Relaxed surfaces of Zr3Cd4 (I4/mmm)

Miller indices refer to the conventional cell with roughly a = 3.2 Å, c = 30.7 Å. A slab's termination, or an adsorbate's site, needn't be the most stable one. Unless it was free, the lattice is the bulk crystal's, which may come from another functional.

A (107) slab (16 Cd and 12 Zr atoms), relaxed in r2SCAN:
28
Lattice="3.1528 0 0 -1.5764 18.7598 0 0 0 22.8072" pbc="T T F"
Cd 1.579 0.737 7.271
Cd 0.001 3.348 7.466
Cd 1.578 11.582 7.48
Cd 0.002 14.174 7.552
Zr 0.001 8.859 7.73
Zr 1.579 16.872 7.658
Zr 1.574 6.176 7.753
Cd 0.001 1.516 9.932
Zr 1.578 4.32 10.09
Cd 0 12.372 10.128
Zr 1.577 15.015 10.132
Cd 0.002 17.713 10.11
Cd 1.576 9.817 10.225
Zr 0 7.057 10.263
Zr 1.577 2.43 12.544
Cd 1.576 18.43 12.582
Zr -0.001 5.167 12.717
Cd -0.002 10.534 12.697
Zr 1.575 13.232 12.675
Cd 0 15.875 12.679
Cd 1.576 7.971 12.875
Zr 1.576 0.628 15.077
Zr 0.002 3.311 15.054
Zr 1.574 11.375 15.149
Cd 1.575 6.139 15.341
Cd -0.002 14.073 15.255
Cd 1.575 16.664 15.327
Cd -0.002 8.75 15.536

A (107) slab with F added as an adsorbate (32 Cd, 1 F and 24 Zr atoms), relaxed in r2SCAN with the first 28 atoms held:
57
Lattice="6.3057 0 0 -1.5764 18.7598 0 0 0 22.8072" pbc="T T F"
Cd 1.579 0.737 6.021
Cd 4.732 0.737 6.021
Cd 0.001 3.348 6.216
Cd 3.154 3.348 6.216
Cd 1.578 11.582 6.23
Cd 4.731 11.582 6.23
Cd 0.002 14.174 6.302
Cd 3.155 14.174 6.302
Zr 1.579 16.872 6.408
Zr 4.732 16.872 6.408
Zr 1.574 6.176 6.503
Zr 4.727 6.176 6.503
Zr 0.001 8.859 6.48
Zr 3.154 8.859 6.48
Cd 0.001 1.516 8.682
Cd 3.154 1.516 8.682
Zr 1.578 4.32 8.84
Zr 4.731 4.32 8.84
Cd 0 12.372 8.878
Cd 3.153 12.372 8.878
Zr 1.577 15.015 8.882
Zr 4.73 15.015 8.882
Cd 0.002 17.713 8.86
Cd 3.154 17.713 8.86
Zr 0 7.057 9.013
Zr 3.152 7.057 9.013
Cd 1.576 9.817 8.975
Cd 4.729 9.817 8.975
Zr 1.577 2.41 11.347
Zr 4.73 2.448 11.261
Cd -1.54 18.425 11.316
Cd 1.541 18.426 11.316
Zr 1.576 13.223 11.427
Zr 4.73 13.228 11.422
Cd 0.001 15.86 11.436
Cd 3.152 15.88 11.442
Zr -0.004 5.176 11.456
Zr 3.152 5.176 11.456
Cd -0.002 10.518 11.45
Cd 3.153 10.519 11.45
Cd 1.575 7.969 11.606
Cd 4.727 7.959 11.625
Zr 4.727 0.596 13.672
Zr -0.028 3.29 13.858
Zr 3.177 3.289 13.859
Zr 1.572 11.374 13.898
Zr 4.726 11.387 13.887
Zr 1.574 0.636 13.965
Cd 1.574 6.159 14.049
Cd -0.003 14.075 14.007
Cd 3.149 14.074 14.006
Cd 4.727 6.1 14.096
Cd 1.574 16.671 14.084
Cd 4.726 16.67 14.085
Cd -0.011 8.747 14.286
Cd 3.157 8.748 14.286
F 1.574 2.466 15.207

A (107) slab with F added as an adsorbate (32 Cd, 1 F and 24 Zr atoms), relaxed in r2SCAN with the first 28 atoms held:
57
Lattice="6.3057 0 0 -1.5764 18.7598 0 0 0 22.8072" pbc="T T F"
Cd 1.579 0.737 6.021
Cd 4.732 0.737 6.021
Cd 0.001 3.348 6.216
Cd 3.154 3.348 6.216
Cd 1.578 11.582 6.23
Cd 4.731 11.582 6.23
Cd 0.002 14.174 6.302
Cd 3.155 14.174 6.302
Zr 1.579 16.872 6.408
Zr 4.732 16.872 6.408
Zr 1.574 6.176 6.503
Zr 4.727 6.176 6.503
Zr 0.001 8.859 6.48
Zr 3.154 8.859 6.48
Cd 0.001 1.516 8.682
Cd 3.154 1.516 8.682
Zr 1.578 4.32 8.84
Zr 4.731 4.32 8.84
Cd 0 12.372 8.878
Cd 3.153 12.372 8.878
Zr 1.577 15.015 8.882
Zr 4.73 15.015 8.882
Cd 0.002 17.713 8.86
Cd 3.154 17.713 8.86
Zr 0 7.057 9.013
Zr 3.152 7.057 9.013
Cd 1.576 9.817 8.975
Cd 4.729 9.817 8.975
Zr 1.552 2.422 11.331
Zr 4.752 2.422 11.332
Cd 1.575 18.433 11.323
Cd 4.728 18.417 11.324
Zr -0.002 5.184 11.428
Zr 3.15 5.207 11.425
Cd -0.004 10.528 11.45
Cd 3.153 10.528 11.447
Zr 1.575 13.224 11.411
Zr 4.73 13.234 11.426
Cd 0.008 15.871 11.425
Cd 3.143 15.871 11.426
Cd 1.571 7.982 11.615
Cd 4.731 7.982 11.615
Zr 3.149 3.41 13.714
Zr 1.582 0.567 13.814
Zr 4.713 0.566 13.814
Zr -0.004 3.376 13.89
Zr 1.572 11.391 13.889
Zr 4.724 11.392 13.894
Cd 0.009 14.081 14.006
Cd 3.135 14.079 14.007
Cd 4.724 16.625 14.007
Cd 1.567 6.15 14.079
Cd 4.73 6.148 14.077
Cd 1.573 16.688 14.07
Cd -0.005 8.773 14.282
Cd 3.15 8.755 14.284
F -0.004 1.506 15.074

A (107) slab with F added as an adsorbate (32 Cd, 1 F and 24 Zr atoms), relaxed in r2SCAN with the first 28 atoms held:
57
Lattice="6.3057 0 0 -1.5764 18.7598 0 0 0 22.8072" pbc="T T F"
Cd 1.579 0.737 6.021
Cd 4.732 0.737 6.021
Cd 0.001 3.348 6.216
Cd 3.154 3.348 6.216
Cd 1.578 11.582 6.23
Cd 4.731 11.582 6.23
Cd 0.002 14.174 6.302
Cd 3.155 14.174 6.302
Zr 1.579 16.872 6.408
Zr 4.732 16.872 6.408
Zr 1.574 6.176 6.503
Zr 4.727 6.176 6.503
Zr 0.001 8.859 6.48
Zr 3.154 8.859 6.48
Cd 0.001 1.516 8.682
Cd 3.154 1.516 8.682
Zr 1.578 4.32 8.84
Zr 4.731 4.32 8.84
Cd 0 12.372 8.878
Cd 3.153 12.372 8.878
Zr 1.577 15.015 8.882
Zr 4.73 15.015 8.882
Cd 0.002 17.713 8.86
Cd 3.154 17.713 8.86
Zr 0 7.057 9.013
Zr 3.152 7.057 9.013
Cd 1.576 9.817 8.975
Cd 4.729 9.817 8.975
Zr 1.575 2.429 11.301
Zr 4.73 2.431 11.298
Cd 1.582 18.425 11.346
Cd 4.724 18.424 11.344
Cd 0.001 15.903 11.368
Cd 3.155 15.858 11.425
Zr -0.003 5.179 11.49
Zr 3.149 5.155 11.467
Cd 0 10.515 11.49
Cd 3.151 10.531 11.505
Zr 1.575 13.209 11.463
Zr 4.734 13.205 11.462
Cd 1.605 7.943 11.573
Cd 4.697 7.944 11.573
Zr 1.573 0.638 13.83
Zr 4.73 0.649 13.833
Zr 0 3.313 13.816
Zr 3.153 3.309 13.809
Cd -0.003 14.258 13.877
Cd -0.003 8.601 14.026
Zr 1.529 11.382 14.002
Zr 4.767 11.382 14
Cd 3.152 14.087 13.985
Cd 1.61 6.118 14.112
Cd 4.691 6.118 14.112
Cd 1.602 16.715 14.116
Cd 4.701 16.717 14.125
Cd 3.149 8.788 14.222
F -0.004 11.645 15.464

A (107) slab with F added as an adsorbate (32 Cd, 1 F and 24 Zr atoms), relaxed in r2SCAN with the first 28 atoms held:
57
Lattice="6.3057 0 0 -1.5764 18.7598 0 0 0 22.8072" pbc="T T F"
Cd 1.579 0.737 6.021
Cd 4.732 0.737 6.021
Cd 0.001 3.348 6.216
Cd 3.154 3.348 6.216
Cd 1.578 11.582 6.23
Cd 4.731 11.582 6.23
Cd 0.002 14.174 6.302
Cd 3.155 14.174 6.302
Zr 1.579 16.872 6.408
Zr 4.732 16.872 6.408
Zr 1.574 6.176 6.503
Zr 4.727 6.176 6.503
Zr 0.001 8.859 6.48
Zr 3.154 8.859 6.48
Cd 0.001 1.516 8.682
Cd 3.154 1.516 8.682
Zr 1.578 4.32 8.84
Zr 4.731 4.32 8.84
Cd 0 12.372 8.878
Cd 3.153 12.372 8.878
Zr 1.577 15.015 8.882
Zr 4.73 15.015 8.882
Cd 0.002 17.713 8.86
Cd 3.154 17.713 8.86
Zr 0 7.057 9.013
Zr 3.152 7.057 9.013
Cd 1.576 9.817 8.975
Cd 4.729 9.817 8.975
Zr 1.576 2.416 11.293
Zr 4.73 2.419 11.294
Cd 1.576 18.413 11.344
Cd 4.729 18.413 11.345
Zr 1.577 13.2 11.43
Cd -0.002 15.865 11.409
Cd 3.156 15.866 11.408
Zr 0 5.155 11.478
Zr 3.153 5.155 11.477
Cd -0.038 10.517 11.503
Cd 3.189 10.517 11.505
Zr 4.73 13.215 11.488
Cd 4.728 7.925 11.586
Cd 1.575 7.956 11.581
Zr 1.571 0.632 13.833
Zr 4.729 0.637 13.829
Zr -0.001 3.303 13.812
Zr 3.145 3.301 13.81
Zr 1.572 11.374 13.877
Cd 0.025 14.14 13.948
Cd 3.124 14.139 13.948
Cd 1.575 6.103 14.102
Cd 4.727 6.117 14.11
Cd 1.574 16.704 14.127
Cd 4.725 16.684 14.085
Cd 0.023 8.689 14.152
Cd 3.125 8.689 14.154
Zr 4.726 11.337 14.264
F 4.728 11.721 16.139
